Relaxed structures: GaAs/Al0.125Ga0.875As0.1875P0.8125 on GaAs(001)

Each layer is strained to the substrate's lattice, and an alloy is one quasirandom cell.

A superlattice of the two layers (Al4As29Ga44P19), relaxed in r2SCAN:
96
Lattice="7.9917 0 0 0 7.9917 0 0 0 32.9134" pbc="T T T"
Ga 3.998 0.005 0.692
Ga 3.998 3.991 0.693
Ga 7.99 -0.001 0.756
Ga 7.99 3.997 0.756
As 2.014 0.002 2.134
As 5.978 0.003 2.136
As 2.014 3.994 2.135
As 5.978 3.993 2.137
Ga 2.007 1.998 3.546
Ga 5.985 1.998 3.548
Ga 2.009 5.994 3.543
Ga 5.983 5.994 3.544
As 0 1.998 4.949
As 0 5.994 4.946
As 3.995 1.998 4.968
As 3.996 5.994 4.966
Ga 3.996 -0.001 6.375
Ga 0 3.996 6.363
Ga 3.996 3.996 6.375
Ga 0 7.991 6.363
As 1.995 -0.001 7.781
As 5.996 -0.001 7.781
As 1.995 3.996 7.781
As 5.996 3.996 7.781
Ga 1.997 1.997 9.192
Ga 5.995 1.997 9.192
Ga 1.997 5.993 9.193
Ga 5.995 5.993 9.193
As 0 1.997 10.603
As 3.996 1.997 10.604
As 0 5.993 10.603
As 3.995 5.994 10.604
Ga 3.995 0 12.018
Ga 0 3.996 12.012
Ga 3.995 3.995 12.016
Ga 0 7.991 12.012
As 1.994 0 13.427
As 5.997 -0.001 13.427
As 1.995 3.995 13.426
As 5.996 3.995 13.425
Ga 1.989 1.999 14.84
Ga 6.002 1.999 14.838
Ga 1.992 5.991 14.837
Ga 5.999 5.991 14.837
As 3.997 1.998 16.232
As 3.996 5.992 16.236
As 7.99 1.994 16.262
As 0 5.997 16.263
Ga 3.997 0.002 17.64
Ga 3.996 3.993 17.641
Al 0 0.002 17.681
Ga 7.991 3.994 17.671
P 2.016 0.003 18.972
P 5.975 0.001 18.971
P 2.014 3.993 18.973
P 5.977 3.994 18.971
Ga 2.048 1.999 20.289
Ga 5.942 1.999 20.289
Al 2.047 5.994 20.278
Ga 5.945 5.993 20.285
As 7.991 1.998 21.645
As 0.002 5.994 21.637
P 3.995 5.993 21.634
P 3.996 1.999 21.653
Ga 3.997 4.006 22.965
Ga 7.99 3.998 23.042
Ga 3.997 7.982 22.965
Ga 7.99 7.99 23.042
P 2.019 4.004 24.313
P 5.972 4.003 24.314
P 2.018 7.985 24.314
P 5.973 7.986 24.315
Ga 2.048 2 25.608
Ga 5.943 2 25.608
Ga 2.008 5.993 25.642
Ga 5.984 5.993 25.642
P 3.997 1.999 26.958
As 7.99 1.997 26.965
P 0 5.996 26.962
P 3.996 5.994 26.958
Ga 0 4.041 28.319
Ga 3.997 3.998 28.265
Al 0.001 7.949 28.325
Ga 3.998 7.99 28.265
P 2.022 4.004 29.608
P 5.972 4.005 29.605
P 2.024 7.984 29.606
P 5.971 7.983 29.603
Ga 2.048 1.999 30.909
Ga 5.944 1.999 30.908
Al 2.061 5.994 30.923
Ga 5.934 5.994 30.926
As 0 1.998 32.268
P 3.997 1.999 32.274
As 0.002 5.994 32.266
P 3.997 5.993 32.293
